Relaxed surfaces of Ti9O17 (P-1)

Miller indices refer to the conventional cell with roughly a = 5.5 Å, b = 7.1 Å, c = 14.7 Å, alpha = 96.6°, beta = 90.4°, gamma = 108.5°. A slab's termination, or an adsorbate's site, needn't be the most stable one. Unless it was free, the lattice is the bulk crystal's, which may come from another functional.

A (10-4) slab with H added as an adsorbate (1 H, 102 O and 54 Ti atoms, net moment 3 μB), relaxed in r2SCAN+U with the first 49 atoms held:
157
Lattice="7.1381 0 0 -1.532 25.0703 0 0 0 24.0797" pbc="T T F"
O 5.327 3.979 6.199
O 6.57 6.709 6.18
O 4.152 1.293 6.365
O -0.279 11.093 6.519
O 1.424 23.646 6.515
O -0.914 18.236 6.746
O 0.243 20.955 6.686
O 3.048 10.035 6.85
O 4.374 12.634 6.865
O 5.128 15.462 6.875
O 5.33 8.909 7.024
O 1.819 7.324 7.146
Ti 5.07 10.882 7.12
O 4.068 6.283 7.158
O 2.885 3.554 7.336
O 0.643 4.547 7.289
Ti 5.89 5.326 7.26
Ti 4.742 2.748 7.401
Ti -0.106 7.887 7.432
Ti 3.578 8.176 7.392
Ti 1.335 10.792 7.381
Ti 3.548 0.059 7.481
O 1.686 0.843 7.485
O 6.584 1.849 7.462
Ti 2.366 5.451 7.549
Ti 1.171 2.739 7.712
O 3.677 17.837 7.745
O 4.882 20.529 7.739
Ti 0.806 22.435 7.655
O -1.048 23.219 7.662
O 3.847 24.226 7.663
Ti 5.462 17.043 7.832
Ti -0.419 19.711 7.778
Ti 7.108 0.04 7.895
Ti 4.448 14.138 7.872
O 2.633 21.531 7.865
O 2.613 15.154 7.953
O 1.429 18.842 8.037
Ti 4.375 22.415 8.09
Ti 0.931 14.152 8.155
Ti 3.187 19.715 8.192
O 1.632 12.341 8.251
O 0.215 16.148 8.34
Ti 1.952 17.027 8.311
O 0.726 9.499 8.444
O 5.341 4.134 8.745
O 6.525 6.781 8.703
O 6.184 13.628 8.715
O 4.124 1.424 8.9
O 5.084 10.945 8.907
O 1.346 23.816 9.064
O 3.645 8.267 9.156
O 2.398 5.512 9.317
O 5.981 18.383 9.29
O 0.054 21.059 9.256
O 1.181 2.795 9.507
O 4.837 15.715 9.479
O 7.128 0.135 9.692
O 3.688 13.272 9.808
O 4.424 22.462 9.877
O 3.315 19.706 9.973
O 1.255 14.246 10.143
O 2.337 16.954 10.052
Ti 5.568 12.403 10.238
Ti -0.575 15.223 10.158
O 2.519 10.525 10.334
Ti 4.349 9.727 10.399
O 0.242 11.539 10.437
O 6.116 8.866 10.547
Ti 2 12.372 10.495
Ti 3.13 15.103 10.466
Ti 3.042 6.953 10.608
O 1.243 7.774 10.591
Ti 0.741 9.683 10.618
Ti 4.16 1.562 10.739
Ti 5.383 4.275 10.714
O 4.85 6.123 10.715
O 5.95 2.376 10.848
O 3.624 3.438 10.808
Ti 1.812 4.243 10.783
O 0.017 5.074 10.757
Ti 6.631 6.971 10.823
Ti 1.376 23.923 10.882
O 2.378 0.762 10.965
Ti 0.583 1.552 10.953
O 3.155 24.76 11.017
Ti -0.99 18.535 11.106
Ti 0.087 21.217 11.074
O 1.906 22.062 11.122
O -0.398 23.124 11.204
Ti 4.948 23.95 11.157
Ti 3.641 21.236 11.314
O -0.199 16.708 11.434
Ti 2.701 18.402 11.402
O 0.86 19.372 11.417
O 5.921 13.911 11.55
O 4.842 11.227 11.696
O 5.488 20.372 11.687
O 3.677 8.445 11.857
O 2.423 5.668 12.07
O 4.428 17.918 12.069
O 1.208 2.947 12.236
O 2.048 12.521 12.328
O 3.244 15.213 12.292
O 0.012 0.318 12.411
O 0.777 9.766 12.495
O 4.216 22.722 12.61
O 6.639 7.092 12.676
O 5.429 4.38 12.831
O 3.028 19.981 12.849
O 4.25 1.763 12.902
O 1.388 24.135 13.113
Ti 0.116 16.561 13.243
O 1.95 17.488 13.181
O 0.425 21.301 13.262
Ti 6.072 13.971 13.354
Ti 1.185 19.448 13.425
Ti 4.888 11.252 13.484
Ti 3.698 8.527 13.624
O 0.697 14.699 13.576
O -0.544 18.574 13.57
O -0.498 12.075 13.702
Ti 3.728 16.6 13.733
Ti 4.791 19.465 13.684
Ti 2.449 5.813 13.831
O 4.373 13.084 13.835
Ti 2.528 13.93 13.798
O 5.515 15.775 13.831
O 5.434 9.379 13.883
O 3.174 10.386 13.894
Ti 1.328 11.264 13.883
Ti 1.257 3.089 14.025
Ti 5.97 5.722 14.034
Ti 0.152 8.617 13.961
Ti 3.735 0.626 14.132
O 4.202 6.671 14.066
O 1.952 7.691 14.061
Ti 0.061 0.367 14.208
O 0.729 4.968 14.22
Ti 0.762 22.809 14.15
O 2.976 3.971 14.303
O 1.815 1.218 14.445
Ti 4.839 3.178 14.38
Ti 4.173 22.72 14.405
O 6.705 2.255 14.456
O 3.915 24.715 14.544
O 4.111 18.176 14.703
O 4.87 21.008 14.671
O -0.938 23.596 14.708
O 3.001 15.394 14.835
O 1.907 12.634 14.91
O 0.706 9.95 15.023
O 2.387 22.507 14.998
O 6.623 7.262 15.244
O 4.193 1.81 15.428
O 5.441 4.582 15.36
H -0.157 7.123 16.122

A (10-4) slab (102 O and 54 Ti atoms, net moment 2 μB), relaxed in r2SCAN+U with the first 49 atoms held:
156
Lattice="7.1381 0 0 -1.532 25.0703 0 0 0 24.0797" pbc="T T F"
O 5.327 3.979 6.199
O 6.57 6.709 6.18
O 4.152 1.293 6.365
O -0.279 11.093 6.519
O 1.424 23.646 6.515
O -0.914 18.236 6.746
O 0.243 20.955 6.686
O 3.048 10.035 6.85
O 4.374 12.634 6.865
O 5.128 15.462 6.875
O 5.33 8.909 7.024
O 1.819 7.324 7.146
Ti 5.07 10.882 7.12
O 4.068 6.283 7.158
O 2.885 3.554 7.336
O 0.643 4.547 7.289
Ti 5.89 5.326 7.26
Ti 4.742 2.748 7.401
Ti -0.106 7.887 7.432
Ti 3.578 8.176 7.392
Ti 1.335 10.792 7.381
Ti 3.548 0.059 7.481
O 1.686 0.843 7.485
O 6.584 1.849 7.462
Ti 2.366 5.451 7.549
Ti 1.171 2.739 7.712
O 3.677 17.837 7.745
O 4.882 20.529 7.739
Ti 0.806 22.435 7.655
O -1.048 23.219 7.662
O 3.847 24.226 7.663
Ti 5.462 17.043 7.832
Ti -0.419 19.711 7.778
Ti 7.108 0.04 7.895
Ti 4.448 14.138 7.872
O 2.633 21.531 7.865
O 2.613 15.154 7.953
O 1.429 18.842 8.037
Ti 4.375 22.415 8.09
Ti 0.931 14.152 8.155
Ti 3.187 19.715 8.192
O 1.632 12.341 8.251
O 0.215 16.148 8.34
Ti 1.952 17.027 8.311
O 0.726 9.499 8.444
O 5.341 4.134 8.745
O 6.525 6.781 8.703
O 6.184 13.628 8.715
O 4.124 1.424 8.9
O 5.082 10.946 8.909
O 1.339 23.801 9.067
O 3.648 8.271 9.158
O 2.393 5.515 9.322
O 5.984 18.375 9.281
O 0.042 21.044 9.272
O 1.188 2.796 9.511
O 4.848 15.732 9.483
O -0.001 0.143 9.692
O 3.696 13.284 9.794
O 4.42 22.444 9.876
O 3.315 19.693 9.978
O 1.253 14.259 10.134
Ti -0.576 15.201 10.148
O 2.316 16.961 10.057
Ti 5.565 12.389 10.233
O 2.529 10.538 10.336
Ti 4.352 9.722 10.399
O 0.246 11.562 10.432
Ti 1.999 12.364 10.478
Ti 3.136 15.114 10.457
Ti 3.043 6.956 10.608
O 1.249 7.788 10.597
O 6.117 8.875 10.554
Ti 4.153 1.581 10.734
O 4.852 6.138 10.72
Ti 0.741 9.683 10.664
O 5.954 2.368 10.847
O 3.616 3.435 10.806
Ti 1.805 4.248 10.782
Ti 5.379 4.297 10.825
O 0.023 5.082 10.762
Ti 6.635 6.974 10.815
Ti 0.569 1.58 10.945
Ti 1.374 23.95 10.884
O 2.374 0.756 10.954
O 3.145 24.75 11.008
Ti -1.025 18.53 11.093
Ti 0.087 21.247 11.079
O 1.888 22.044 11.128
O -0.402 23.107 11.207
Ti 4.93 23.958 11.152
Ti 3.629 21.231 11.314
Ti 2.677 18.411 11.401
O 0.846 19.373 11.432
O -0.213 16.676 11.487
O 5.93 13.899 11.563
O 4.852 11.225 11.704
O 5.487 20.362 11.711
O 3.677 8.451 11.862
O 2.429 5.666 12.07
O 4.399 17.92 12.074
O 1.212 2.943 12.229
O 2.074 12.58 12.295
O 3.278 15.251 12.277
O 0.026 0.325 12.398
O 0.783 9.813 12.494
O 4.202 22.713 12.611
O 6.652 7.104 12.664
O 5.425 4.373 12.797
O 4.251 1.754 12.868
O 3.01 19.977 12.869
O 1.384 24.129 13.102
Ti 0.154 16.599 13.229
O 1.886 17.459 13.204
O 0.409 21.301 13.272
Ti 6.066 13.908 13.354
Ti 1.165 19.481 13.429
Ti 4.894 11.213 13.489
O 0.687 14.797 13.498
Ti 3.683 8.512 13.63
O -0.522 18.503 13.602
O -0.505 12.106 13.697
Ti 3.775 16.567 13.732
Ti 4.766 19.472 13.683
Ti 2.462 5.806 13.835
O 4.379 13.103 13.829
Ti 2.533 13.895 13.767
O 5.575 15.797 13.806
O 5.417 9.394 13.895
O 3.17 10.405 13.895
Ti 1.326 11.185 13.895
Ti 1.26 3.096 14.023
O 1.955 7.695 14.048
Ti 3.745 0.65 14.133
O 4.198 6.682 14.076
Ti 0.111 8.501 14.061
Ti 0.759 22.826 14.15
Ti 0.068 0.379 14.195
O 0.739 4.961 14.216
Ti 6.03 5.832 14.173
Ti 4.862 3.217 14.321
O 2.983 3.971 14.28
O 1.818 1.217 14.441
O 6.712 2.256 14.434
Ti 4.167 22.734 14.401
O 3.922 24.711 14.532
O 4.099 18.163 14.692
O 4.861 20.994 14.667
O -0.935 23.595 14.704
O 3.023 15.383 14.813
O 1.875 12.668 14.874
O 0.699 9.97 15.037
O 2.385 22.508 14.994
O 6.639 7.248 15.19
O 4.211 1.829 15.393
O 5.438 4.57 15.356
